Relaxed structures from a DFT study of a regular O atom near the interface of amorphous Al2O3 on bixbyite In2O3(001)

They can include metastable forms and reference structures, such as a clean host or a free molecule. Learned potentials proposed many of the starting structures, and made any amorphous part.

A reaction's end (Al44HIn48O138, charge +1), relaxed in r2SCAN:
231
Lattice="10.1571 0 0 0 10.1571 0 0 0 26.5713" pbc="T T T"
O 1.528 1.093 0.02
O 1.913 4.418 0.105
O 6.445 4.007 0.159
O 3.833 9.465 0.271
In 0.102 4.92 1.042
In 7.827 2.692 1.146
In 2.576 7.793 1.084
In 0.154 9.858 1.119
In 5.248 0.563 1.229
In 2.682 2.796 1.233
In 7.589 7.734 1.16
In 5.315 5.442 1.254
O 9.263 1.254 2.12
O 1.173 6.426 2.141
O 6.275 9.092 2.12
O 4.16 4.045 2.23
O 3.981 6.801 2.335
O 1.665 9.186 2.442
O 3.63 1.326 2.524
O 8.725 4.147 2.471
O 6.762 6.335 2.528
O 9.047 8.655 2.481
O 6.454 1.733 2.622
O 1.333 3.656 2.64
In 7.78 0.132 3.344
In 2.633 5.239 3.347
In 9.95 2.692 3.693
In 0.441 7.755 3.691
In 5.501 7.766 3.686
In 4.891 2.684 3.767
In 2.644 0.173 4.021
In 7.77 5.224 4.065
O 1.33 1.727 4.829
O 6.422 3.682 4.826
O 9.075 6.81 4.815
O 3.975 8.731 4.754
O 8.719 1.279 4.874
O 3.636 4.141 4.912
O 1.703 6.366 4.886
O 6.763 9.192 4.858
O 6.3 6.443 5.24
O 1.228 9.123 5.216
O 4.078 1.343 5.274
O 9.191 4.04 5.262
In 0.132 0.51 6.236
In 2.67 2.714 6.247
In 7.758 2.705 6.245
In 0.135 5.588 6.249
In 2.655 7.788 6.233
In 7.733 7.783 6.231
In 5.21 9.977 6.224
In 5.207 4.906 6.256
O 6.319 1.372 7.185
O 1.255 4.057 7.217
O 4.084 6.451 7.201
O 9.166 9.127 7.179
O 3.628 9.218 7.547
O 1.705 1.287 7.584
O 9.104 1.741 7.649
O 6.79 4.139 7.565
O 8.718 6.37 7.564
O 6.395 8.761 7.63
O 4.015 3.673 7.679
O 1.323 6.826 7.654
In 7.742 0.176 8.415
In 2.675 5.256 8.451
In 0.491 2.712 8.78
In 5.566 2.719 8.792
In 4.855 7.804 8.765
In 9.942 7.8 8.775
In 2.673 0.18 9.117
In 7.764 5.26 9.109
O 6.415 6.844 9.846
O 6.791 1.3 9.945
O 4.011 1.749 9.936
O 9.116 3.683 9.878
O 1.327 8.772 9.893
O 8.719 9.229 9.944
O 1.711 4.139 9.995
O 3.633 6.396 9.974
O 6.367 4.081 10.316
O 9.195 6.45 10.341
O 4.087 9.168 10.321
O 1.25 1.379 10.363
In 5.196 0.547 11.331
In 7.795 2.73 11.287
In 0.147 4.9 11.318
In 5.256 5.629 11.296
In 2.683 7.837 11.309
In 7.729 7.808 11.293
In 0.119 10.012 11.314
In 2.68 2.698 11.358
O 4.14 4.056 12.179
O 6.285 9.152 12.238
O 9.188 1.391 12.385
O 1.244 6.447 12.351
O 6.429 1.834 12.626
O 6.813 6.38 12.623
O 8.772 4.135 12.66
O 4.035 6.899 12.695
O 9.099 8.782 12.655
O 1.687 9.213 12.666
O 1.377 3.671 12.777
O 3.631 1.331 12.855
In 7.678 0.156 13.432
In 2.747 5.292 13.402
In 4.944 2.777 13.842
In 0.413 7.761 13.807
In 10.006 2.748 13.937
In 5.521 7.768 13.939
In 7.902 5.333 14.17
In 2.567 0.093 14.281
O 3.919 4.337 14.836
O 8.952 6.995 14.905
O 6.987 8.984 14.883
O 4.168 9.085 15.013
O 1.089 1.444 15.108
O 6.751 3.602 15.069
O 8.704 1.141 15.202
O 5.829 1.29 15.178
O 6.146 6.191 15.282
O 2.141 6.305 15.255
O 9.381 4.178 15.381
O 1.128 8.93 15.447
Al 7.286 2.035 15.78
Al 8.005 8.091 15.938
Al 4.794 0.208 16.062
Al 10.153 0.195 16.102
Al 6.019 4.745 16.231
O 3.372 1.223 16.311
Al 3.116 4.981 16.302
O 1.667 3.917 16.457
Al 1.737 7.358 16.658
Al 1.927 2.124 16.759
Al 0.11 4.799 16.759
O 9.142 9.072 16.921
O 4.661 4.093 17.159
O 0.202 6.526 17.254
O 7.475 4.884 17.375
O 7.061 7.637 17.356
O 0.632 1.1 17.547
O 7.364 2.1 17.549
O 5.67 9.995 17.517
O 3.062 6.247 17.604
O 1.46 8.559 18
Al 9.861 8.111 18.329
Al 8.041 3.514 18.413
O 9.812 3.977 18.38
Al 7.471 6.31 18.386
O 2.441 2.797 18.527
Al 5.891 8.447 18.458
Al 4.165 3.205 18.585
Al 6.573 0.873 18.695
O 4.221 8.21 18.944
O 5.959 6.475 19.243
Al 0.76 0.684 19.275
Al 3.852 6.397 19.29
Al 2.609 8.734 19.293
O 5.045 1.817 19.379
O 8.786 6.945 19.428
Al 1.11 3.57 19.466
O 6.847 9.427 19.566
O 9.754 9.493 19.626
O 6.941 3.911 19.718
O 4.226 4.554 19.71
O 2.462 0.256 19.769
O 7.743 1.452 20.04
O 2.241 7.251 20.147
O 0.297 2.149 20.199
O 1.837 4.7 20.629
Al 5.924 5.256 20.611
Al 8.238 9.838 20.649
Al 3.97 0.968 20.738
Al 6.5 2.549 20.912
O 4.406 6.316 21.207
Al 8.527 6.798 21.232
O 3.107 2.374 21.477
Al 3.634 4.162 21.469
Al 1.601 6.293 21.454
Al 9.283 2.247 21.586
O 5.567 1.187 21.73
O 7.288 5.686 21.707
O 5.451 3.907 21.79
O 7.869 8.375 21.789
O 3.772 9.448 21.765
O 9.13 0.517 22.034
O 10.042 6.173 21.956
O 7.78 2.946 22.105
Al 4.036 7.7 22.203
O 0.201 3.364 22.531
O 1.459 0.868 22.838
Al 1.862 2.708 22.813
O 2.415 7.263 22.803
O 2.78 4.342 23.039
Al 6.956 4.21 23.076
Al 2.931 10.132 23.148
Al 10.003 4.96 23.336
Al 6.952 8.305 23.343
Al 10.142 0.021 23.382
Al 5.712 1.185 23.479
O 5.247 7.71 23.518
O 0.097 8.505 23.926
O 6.873 10.013 24
O 4.075 0.911 24.096
O 8.489 4.699 24.127
O 6.142 2.729 24.174
O 6.177 5.34 24.189
O 7.953 7.392 24.445
O 1.024 5.779 24.468
Al 1.71 7.658 24.482
O 1.665 2.84 24.618
O 2.449 9.342 24.598
O 9.47 0.984 24.774
Al 2.349 4.521 24.917
Al 4.942 6.343 24.884
Al 7.557 5.792 25.251
Al 7.897 0.334 25.392
O 4.112 4.722 25.396
Al 9.441 7.791 25.423
O 3.411 7.194 25.483
Al 0.402 2.158 25.62
Al 5.255 3.315 25.577
H 3.72 8.13 25.565
Al 3.158 0.514 25.716
O 6.093 6.724 26.293
O 0.921 7.976 26.261
O 8.627 9.148 26.338
O 4.167 2.038 26.389
O 6.916 1.154 26.532
O 9.527 3.185 26.544
O 8.831 6.331 26.529

A reaction's end (Al44HIn48O138, charge +1), relaxed in r2SCAN:
231
Lattice="10.1571 0 0 0 10.1571 0 0 0 26.5713" pbc="T T T"
O 1.553 1.069 -0.001
O 6.488 4.032 0.123
O 1.999 4.529 0.06
O 3.873 9.5 0.355
In 0.148 4.96 1.015
In 7.874 2.713 1.131
In 2.657 7.908 1.09
In 0.162 9.839 1.1
In 2.714 2.823 1.194
In 7.595 7.75 1.161
In 5.278 0.602 1.26
In 5.371 5.446 1.285
O 9.288 1.259 2.102
O 1.229 6.462 2.122
O 6.303 9.115 2.135
O 4.187 4.06 2.213
O 4.019 6.824 2.349
O 3.646 1.373 2.538
O 8.76 4.17 2.457
O 6.8 6.353 2.539
O 9.066 8.66 2.477
O 1.675 9.226 2.458
O 6.49 1.769 2.627
O 1.361 3.681 2.587
In 7.809 0.148 3.343
In 2.661 5.271 3.329
In 9.983 2.712 3.667
In 0.47 7.77 3.681
In 5.524 7.787 3.696
In 4.909 2.707 3.771
In 2.663 0.204 4.024
In 7.805 5.239 4.066
O 1.349 1.758 4.823
O 6.444 3.705 4.824
O 9.102 6.829 4.814
O 3.994 8.757 4.757
O 8.747 1.301 4.863
O 3.654 4.165 4.901
O 1.724 6.382 4.88
O 6.788 9.214 4.864
O 6.325 6.46 5.241
O 1.248 9.144 5.218
O 4.098 1.366 5.284
O 9.221 4.053 5.251
In 0.15 0.528 6.231
In 2.687 2.736 6.245
In 7.78 2.72 6.236
In 0.156 5.606 6.244
In 2.671 7.806 6.231
In 7.754 7.8 6.231
In 5.227 9.993 6.226
In 5.227 4.926 6.253
O 6.341 1.387 7.181
O 1.27 4.073 7.218
O 4.099 6.466 7.199
O 9.185 9.143 7.18
O 3.644 9.232 7.549
O 1.72 1.303 7.581
O 9.12 1.755 7.643
O 6.807 4.149 7.56
O 8.734 6.38 7.562
O 6.41 8.774 7.632
O 4.032 3.691 7.675
O 1.34 6.841 7.652
In 7.759 0.188 8.412
In 2.687 5.268 8.45
In 0.504 2.723 8.777
In 5.578 2.727 8.786
In 4.868 7.815 8.765
In 9.953 7.808 8.774
In 2.68 0.188 9.115
In 7.777 5.267 9.106
O 6.424 6.846 9.842
O 6.8 1.304 9.942
O 4.02 1.756 9.932
O 9.125 3.687 9.878
O 1.336 8.778 9.894
O 8.727 9.233 9.944
O 1.722 4.147 9.995
O 3.643 6.403 9.973
O 6.376 4.084 10.313
O 9.204 6.454 10.34
O 4.092 9.173 10.322
O 1.256 1.383 10.362
In 5.202 0.55 11.327
In 7.8 2.731 11.286
In 0.152 4.901 11.318
In 5.26 5.628 11.291
In 2.687 7.84 11.309
In 7.734 7.808 11.29
In 0.124 10.014 11.315
In 2.685 2.7 11.357
O 4.145 4.056 12.182
O 6.288 9.15 12.234
O 9.191 1.389 12.386
O 1.249 6.446 12.352
O 6.432 1.832 12.624
O 6.815 6.378 12.619
O 8.776 4.133 12.658
O 4.035 6.896 12.693
O 9.101 8.781 12.656
O 1.685 9.209 12.669
O 1.381 3.669 12.78
O 3.629 1.328 12.853
In 7.678 0.149 13.431
In 2.75 5.291 13.404
In 4.942 2.769 13.84
In 0.408 7.753 13.807
In 10.007 2.742 13.935
In 5.52 7.763 13.933
In 7.895 5.322 14.168
In 2.562 0.086 14.282
O 3.925 4.338 14.842
O 8.945 6.984 14.902
O 6.982 8.975 14.882
O 4.162 9.073 15.007
O 1.077 1.427 15.107
O 6.741 3.587 15.066
O 8.694 1.125 15.204
O 5.82 1.277 15.177
O 6.144 6.182 15.277
O 2.127 6.287 15.26
O 9.367 4.161 15.38
O 1.121 8.913 15.454
Al 7.277 2.021 15.781
Al 7.99 8.072 15.938
Al 4.785 0.193 16.059
Al 10.139 0.174 16.101
Al 5.994 4.731 16.218
O 3.362 1.207 16.306
Al 3.1 4.963 16.306
O 1.653 3.896 16.456
Al 1.717 7.338 16.664
Al 1.913 2.101 16.759
Al 0.094 4.777 16.759
O 9.127 9.05 16.922
O 4.646 4.073 17.161
O 0.18 6.503 17.256
O 7.452 4.867 17.369
O 7.041 7.621 17.357
O 0.62 1.072 17.547
O 5.652 9.976 17.517
O 7.349 2.077 17.551
O 3.041 6.226 17.611
O 1.436 8.529 18.016
Al 9.835 8.084 18.333
Al 8.016 3.499 18.406
O 9.789 3.95 18.373
Al 7.445 6.29 18.384
O 2.424 2.767 18.522
Al 5.865 8.425 18.457
Al 4.149 3.177 18.581
Al 6.557 0.849 18.698
O 4.196 8.189 18.948
O 5.93 6.448 19.236
Al 0.739 0.648 19.273
Al 3.835 6.374 19.295
Al 2.583 8.7 19.311
O 5.028 1.791 19.384
O 8.757 6.921 19.43
Al 1.085 3.537 19.455
O 6.822 9.403 19.569
O 9.726 9.464 19.63
O 6.912 3.883 19.711
O 4.202 4.528 19.706
O 2.439 0.222 19.779
O 7.726 1.424 20.052
O 0.275 2.115 20.192
O 2.225 7.222 20.177
O 1.809 4.669 20.608
Al 5.898 5.229 20.61
Al 3.945 0.926 20.745
Al 8.21 9.803 20.656
Al 6.467 2.524 20.909
O 4.397 6.294 21.208
Al 8.5 6.77 21.236
Al 3.602 4.117 21.444
O 3.077 2.333 21.467
Al 1.58 6.245 21.475
Al 9.238 2.212 21.564
O 5.541 1.156 21.73
O 7.261 5.655 21.703
O 5.416 3.877 21.786
O 7.829 8.344 21.803
O 3.754 9.407 21.777
O 9.109 0.485 22.036
O 10.012 6.132 21.952
O 7.749 2.929 22.095
Al 4.005 7.66 22.217
O 0.166 3.31 22.527
Al 1.826 2.648 22.791
O 2.4 7.206 22.836
O 1.457 0.804 22.871
O 2.72 4.313 22.989
Al 6.927 4.191 23.077
Al 2.929 10.064 23.184
Al 9.961 4.913 23.33
Al 6.91 8.271 23.365
Al 10.118 10.145 23.381
Al 5.692 1.16 23.476
O 5.185 7.688 23.565
O 0.101 8.483 23.942
O 6.845 9.987 24.008
O 4.059 0.89 24.104
O 8.455 4.659 24.133
O 6.15 2.7 24.163
O 6.161 5.35 24.177
O 0.976 5.722 24.454
O 7.934 7.368 24.452
Al 1.705 7.621 24.528
O 1.656 2.805 24.603
O 2.527 9.238 24.639
O 9.454 0.962 24.774
Al 2.342 4.463 24.821
Al 4.907 6.332 24.897
O 4.121 4.625 25.295
Al 7.532 5.759 25.262
Al 7.874 0.329 25.388
Al 9.418 7.783 25.426
Al 0.408 2.114 25.609
Al 5.283 3.284 25.573
O 3.212 6.887 25.626
Al 3.197 0.449 25.731
H 2.892 6.069 26.089
O 6.053 6.718 26.299
O 0.881 7.997 26.3
O 8.59 9.141 26.332
O 4.195 2.025 26.396
O 6.93 1.188 26.53
O 9.601 3.193 26.547
O 8.815 6.321 26.532

A reaction's end (Al44HIn48O138, charge +1), relaxed in r2SCAN:
231
Lattice="10.1571 0 0 0 10.1571 0 0 0 26.5713" pbc="T T T"
O 9.624 3.198 0.014
O 1.939 4.54 0.137
O 6.534 3.979 0.157
O 3.895 9.435 0.319
H 2.526 5.164 0.577
In 2.675 7.805 0.94
In 7.882 2.645 1.145
In 10.152 4.956 1.08
In 7.578 7.718 1.141
In 0.182 9.779 1.08
In 5.344 5.374 1.229
In 5.294 0.529 1.257
In 2.691 2.646 1.255
O 9.305 1.203 2.099
O 1.211 6.371 2.091
O 6.302 9.06 2.142
O 4.138 3.984 2.188
O 3.985 6.741 2.282
O 1.711 9.128 2.413
O 8.729 4.109 2.493
O 6.772 6.293 2.519
O 9.066 8.607 2.466
O 3.672 1.266 2.563
O 6.497 1.706 2.634
O 1.35 3.604 2.575
In 7.821 0.085 3.346
In 2.651 5.2 3.34
In 0.483 7.717 3.648
In 9.979 2.652 3.684
In 5.509 7.719 3.672
In 4.912 2.646 3.771
In 2.659 0.113 4.02
In 7.78 5.203 4.076
O 1.355 1.695 4.815
O 6.435 3.655 4.827
O 9.103 6.785 4.799
O 3.995 8.682 4.75
O 8.745 1.249 4.866
O 3.656 4.106 4.895
O 1.721 6.331 4.864
O 6.781 9.158 4.855
O 6.314 6.415 5.237
O 1.24 9.085 5.206
O 4.093 1.306 5.281
O 9.212 4.008 5.252
In 0.152 0.48 6.232
In 2.688 2.68 6.244
In 7.777 2.677 6.24
In 0.148 5.564 6.239
In 2.667 7.756 6.229
In 7.754 7.761 6.222
In 5.229 9.944 6.22
In 5.221 4.88 6.256
O 6.337 1.347 7.18
O 1.272 4.032 7.206
O 4.096 6.423 7.197
O 9.181 9.104 7.176
O 3.638 9.193 7.54
O 1.715 1.262 7.578
O 9.12 1.716 7.642
O 6.806 4.114 7.559
O 8.73 6.346 7.554
O 1.333 6.801 7.644
O 6.41 8.735 7.626
O 4.028 3.649 7.67
In 7.753 0.155 8.413
In 2.686 5.232 8.448
In 0.498 2.694 8.775
In 5.578 2.697 8.788
In 4.863 7.785 8.763
In 9.952 7.779 8.772
In 2.682 0.161 9.113
In 7.769 5.244 9.105
O 6.422 6.827 9.842
O 6.799 1.282 9.943
O 4.015 1.736 9.932
O 9.121 3.666 9.874
O 1.333 8.756 9.887
O 8.728 9.211 9.94
O 1.714 4.124 9.989
O 3.637 6.381 9.969
O 6.369 4.067 10.311
O 9.198 6.435 10.334
O 4.094 9.154 10.317
O 1.256 1.363 10.357
In 5.197 0.538 11.332
In 7.796 2.72 11.287
In 0.147 4.886 11.315
In 5.259 5.617 11.295
In 2.685 7.826 11.307
In 7.732 7.796 11.292
In 0.123 9.999 11.312
In 2.68 2.686 11.356
O 4.137 4.049 12.177
O 6.288 9.143 12.233
O 1.241 6.44 12.344
O 9.191 1.383 12.381
O 6.426 1.827 12.626
O 6.812 6.374 12.619
O 8.766 4.131 12.658
O 4.035 6.892 12.691
O 9.101 8.773 12.652
O 1.688 9.204 12.663
O 1.372 3.663 12.771
O 3.626 1.326 12.853
In 7.681 0.151 13.427
In 2.74 5.288 13.397
In 4.938 2.776 13.841
In 0.413 7.75 13.812
In 9.996 2.751 13.939
In 5.512 7.772 13.938
In 7.895 5.334 14.172
In 2.552 0.096 14.282
O 3.902 4.337 14.834
O 8.94 7.001 14.906
O 6.979 8.991 14.877
O 4.156 9.091 15.014
O 1.078 1.451 15.11
O 6.739 3.604 15.069
O 8.69 1.149 15.201
O 5.809 1.296 15.184
O 2.12 6.317 15.245
O 6.13 6.191 15.273
O 9.374 4.188 15.38
O 1.113 8.941 15.443
Al 7.269 2.036 15.784
Al 7.995 8.101 15.937
Al 4.773 0.215 16.069
Al 10.141 0.205 16.105
Al 6.005 4.75 16.23
O 3.352 1.228 16.32
Al 3.102 4.992 16.298
O 1.654 3.929 16.46
Al 1.724 7.372 16.658
Al 1.911 2.137 16.766
Al 0.096 4.812 16.762
O 9.128 9.083 16.921
O 4.644 4.105 17.159
O 0.191 6.54 17.255
O 7.038 7.651 17.346
O 7.461 4.896 17.37
O 5.648 10.005 17.523
O 0.609 1.12 17.552
O 7.344 2.11 17.553
O 3.049 6.267 17.592
O 1.444 8.585 17.991
Al 9.847 8.129 18.332
Al 8.023 3.526 18.413
O 9.795 3.993 18.382
Al 7.453 6.327 18.378
O 2.42 2.816 18.537
Al 5.87 8.453 18.465
Al 4.146 3.224 18.589
Al 6.545 0.882 18.704
O 4.194 8.233 18.951
O 5.939 6.499 19.233
Al 0.731 0.711 19.283
Al 3.816 6.423 19.288
Al 2.583 8.762 19.297
O 5.014 1.835 19.389
O 8.763 6.967 19.42
Al 1.09 3.591 19.477
O 6.833 9.436 19.566
O 9.735 9.513 19.629
O 6.917 3.93 19.711
O 4.201 4.581 19.706
O 2.428 0.283 19.787
O 7.713 1.462 20.044
O 2.197 7.258 20.114
O 0.27 2.177 20.212
O 1.815 4.716 20.646
Al 5.899 5.282 20.602
Al 8.22 9.861 20.656
Al 3.935 1.004 20.765
Al 6.487 2.57 20.91
O 4.378 6.343 21.2
Al 8.489 6.823 21.224
Al 1.546 6.321 21.436
O 3.084 2.418 21.529
Al 3.615 4.212 21.47
Al 9.287 2.28 21.622
O 5.548 1.209 21.733
O 7.246 5.72 21.702
O 5.431 3.926 21.782
O 7.846 8.402 21.794
O 3.735 9.475 21.773
O 9.99 6.171 21.938
O 9.143 0.542 22.042
O 7.769 2.983 22.098
Al 3.999 7.717 22.215
O 0.203 3.381 22.581
O 2.356 7.29 22.757
Al 1.883 2.779 22.906
O 1.469 0.928 22.965
Al 6.89 4.228 23.08
O 2.814 4.441 23.063
Al 2.926 10.134 23.186
Al 9.926 4.976 23.344
Al 6.916 8.304 23.345
Al 10.138 0.043 23.401
Al 5.712 1.185 23.475
O 5.199 7.75 23.536
O 0.106 8.534 23.939
O 6.875 10.02 23.993
O 4.086 0.912 24.117
O 8.408 4.692 24.128
O 6.144 2.726 24.174
O 6.087 5.382 24.17
O 7.936 7.383 24.427
O 0.888 5.814 24.468
Al 1.743 7.636 24.484
O 2.512 9.284 24.623
O 1.689 3.013 24.701
O 9.473 1.007 24.8
Al 2.433 4.764 24.876
Al 4.847 6.38 24.92
Al 7.482 5.799 25.234
Al 7.899 0.324 25.385
O 3.132 6.768 25.367
Al 9.438 7.771 25.39
Al 0.447 2.17 25.6
Al 5.305 3.226 25.635
O 4.173 4.591 25.552
Al 3.233 0.423 25.723
O 6.052 6.729 26.298
O 0.877 8.033 26.309
O 8.596 9.124 26.319
O 4.213 1.955 26.446
O 6.927 1.161 26.522
O 8.794 6.319 26.519
O 1.584 1.093 26.565

A reaction's end (Al44HIn48O138, charge +1), relaxed in HSE06:
231
Lattice="10.1571 0 0 0 10.1571 0 0 0 26.5713" pbc="T T T"
O 1.516 1.094 0.025
O 1.897 4.387 0.098
O 6.396 3.969 0.211
O 3.825 9.474 0.292
In 0.104 4.907 1.052
In 2.572 7.801 1.093
In 0.148 9.88 1.148
In 5.246 0.56 1.239
In 7.819 2.686 1.158
In 2.689 2.801 1.245
In 7.6 7.737 1.173
In 5.325 5.444 1.276
O 9.255 1.26 2.144
O 1.173 6.422 2.147
O 6.281 9.088 2.127
O 4.15 4.057 2.247
O 3.98 6.804 2.335
O 1.657 9.187 2.448
O 3.629 1.332 2.536
O 8.724 4.145 2.48
O 6.766 6.342 2.539
O 9.048 8.664 2.496
O 6.445 1.722 2.635
O 1.334 3.656 2.648
In 7.775 0.138 3.36
In 2.629 5.24 3.356
In 9.952 2.697 3.705
In 0.441 7.753 3.696
In 5.504 7.772 3.693
In 4.888 2.688 3.775
In 2.646 0.177 4.03
In 7.772 5.226 4.074
O 1.33 1.726 4.838
O 6.421 3.687 4.831
O 9.078 6.809 4.823
O 3.979 8.736 4.758
O 8.722 1.286 4.883
O 3.637 4.141 4.921
O 1.702 6.37 4.888
O 6.761 9.193 4.865
O 6.303 6.445 5.243
O 1.233 9.126 5.217
O 4.078 1.345 5.28
O 9.189 4.046 5.268
In 0.135 0.513 6.24
In 7.759 2.708 6.249
In 2.657 7.791 6.236
In 7.734 7.786 6.236
In 5.211 9.982 6.23
In 2.672 2.716 6.254
In 5.208 4.91 6.259
In 0.136 5.592 6.254
O 6.325 1.374 7.188
O 1.259 4.063 7.222
O 4.083 6.453 7.204
O 9.166 9.132 7.18
O 3.631 9.219 7.549
O 1.705 1.293 7.59
O 9.109 1.743 7.649
O 6.79 4.141 7.566
O 8.721 6.376 7.568
O 6.395 8.768 7.63
O 4.019 3.68 7.682
O 1.323 6.828 7.652
In 7.745 0.181 8.414
In 2.676 5.261 8.452
In 0.492 2.717 8.781
In 5.57 2.725 8.792
In 4.856 7.807 8.765
In 9.945 7.805 8.775
In 2.675 0.184 9.119
In 7.767 5.264 9.11
O 6.415 6.844 9.843
O 6.795 1.31 9.939
O 4.016 1.75 9.939
O 9.119 3.689 9.881
O 1.329 8.777 9.893
O 8.724 9.231 9.936
O 1.709 4.145 9.994
O 3.635 6.404 9.971
O 6.372 4.087 10.313
O 9.197 6.453 10.337
O 4.086 9.174 10.318
O 1.256 1.385 10.361
In 5.202 0.552 11.324
In 7.795 2.737 11.287
In 0.151 4.907 11.317
In 5.257 5.632 11.292
In 2.687 7.842 11.309
In 7.729 7.812 11.284
In 0.121 10.02 11.306
In 2.684 2.707 11.355
O 4.139 4.066 12.179
O 6.297 9.163 12.225
O 9.187 1.396 12.381
O 1.25 6.451 12.362
O 6.429 1.836 12.619
O 6.813 6.386 12.612
O 9.101 8.793 12.636
O 8.778 4.141 12.654
O 4.038 6.901 12.69
O 1.687 9.219 12.658
O 1.381 3.678 12.771
O 3.632 1.34 12.851
In 7.682 0.158 13.424
In 2.755 5.296 13.407
In 4.944 2.772 13.836
In 0.402 7.777 13.79
In 10.013 2.75 13.927
In 5.529 7.768 13.927
In 7.904 5.332 14.162
In 2.57 0.09 14.273
O 3.93 4.334 14.835
O 8.952 6.994 14.881
O 6.995 8.978 14.865
O 4.183 9.1 14.984
O 1.084 1.433 15.094
O 6.755 3.602 15.066
O 8.7 1.137 15.197
O 5.83 1.3 15.18
O 6.162 6.189 15.27
O 2.158 6.285 15.266
O 9.385 4.17 15.369
O 1.128 8.92 15.43
Al 7.289 2.037 15.78
Al 8.003 8.079 15.925
Al 0 0.183 16.09
Al 4.797 0.209 16.052
Al 6.012 4.743 16.219
O 3.366 1.211 16.287
Al 3.116 4.968 16.304
O 1.666 3.901 16.453
Al 1.73 7.327 16.664
Al 1.929 2.111 16.751
Al 0.108 4.782 16.752
O 9.145 9.057 16.903
O 4.66 4.091 17.16
O 0.191 6.51 17.242
O 7.464 4.884 17.375
O 7.058 7.639 17.352
O 0.642 1.082 17.537
O 5.661 10 17.516
O 7.363 2.099 17.551
O 3.053 6.229 17.614
O 1.454 8.535 17.997
Al 9.853 8.107 18.317
Al 8.032 3.517 18.409
O 9.806 3.967 18.371
Al 7.465 6.312 18.383
O 2.442 2.788 18.52
Al 5.889 8.45 18.454
Al 4.164 3.206 18.587
Al 6.566 0.877 18.699
O 4.219 8.201 18.934
O 5.96 6.475 19.246
Al 0.761 0.674 19.266
Al 3.848 6.392 19.295
Al 2.607 8.721 19.287
O 5.039 1.816 19.384
O 8.782 6.944 19.421
Al 1.108 3.56 19.456
O 6.845 9.432 19.559
O 9.748 9.491 19.611
O 6.941 3.905 19.722
O 4.229 4.552 19.712
O 2.46 0.24 19.767
O 7.737 1.45 20.051
O 0.29 2.14 20.184
O 2.252 7.245 20.153
O 1.836 4.694 20.612
Al 5.922 5.255 20.613
Al 8.24 9.833 20.642
Al 3.963 0.966 20.744
Al 6.492 2.55 20.918
O 4.403 6.313 21.206
Al 8.528 6.795 21.226
O 3.099 2.37 21.474
Al 3.629 4.155 21.463
Al 1.613 6.28 21.456
Al 9.268 2.238 21.571
O 5.555 1.193 21.738
O 7.29 5.682 21.704
O 5.447 3.91 21.793
O 7.868 8.372 21.785
O 3.771 9.449 21.774
O 10.048 6.171 21.945
O 9.137 0.51 22.028
O 7.771 2.939 22.113
Al 4.034 7.697 22.205
O 0.188 3.361 22.51
O 1.461 0.866 22.846
Al 1.845 2.707 22.802
O 2.417 7.26 22.805
O 2.757 4.34 23.021
Al 6.96 4.213 23.08
Al 2.935 10.135 23.158
Al 10.011 4.958 23.323
Al 6.952 8.316 23.341
Al 10.142 0.028 23.387
Al 5.707 1.193 23.486
O 5.255 7.703 23.513
O 0.105 8.516 23.937
O 6.872 10.02 24.005
O 4.075 0.912 24.108
O 8.497 4.72 24.119
O 6.135 2.733 24.188
O 6.191 5.34 24.203
O 1.028 5.774 24.459
O 7.959 7.425 24.454
Al 1.715 7.656 24.485
O 1.641 2.845 24.605
O 2.463 9.337 24.605
O 9.465 0.989 24.776
Al 2.338 4.515 24.91
Al 4.948 6.335 24.894
Al 7.573 5.828 25.234
Al 7.899 0.333 25.399
O 4.102 4.717 25.377
Al 9.457 7.807 25.436
O 3.424 7.192 25.486
Al 0.397 2.165 25.627
Al 5.241 3.312 25.588
H 3.716 8.129 25.552
Al 3.154 0.512 25.728
O 6.103 6.706 26.303
O 0.94 7.96 26.257
O 4.153 2.033 26.399
O 8.647 9.159 26.359
O 6.92 1.138 26.55
O 8.834 6.344 26.531
O 9.515 3.178 26.559
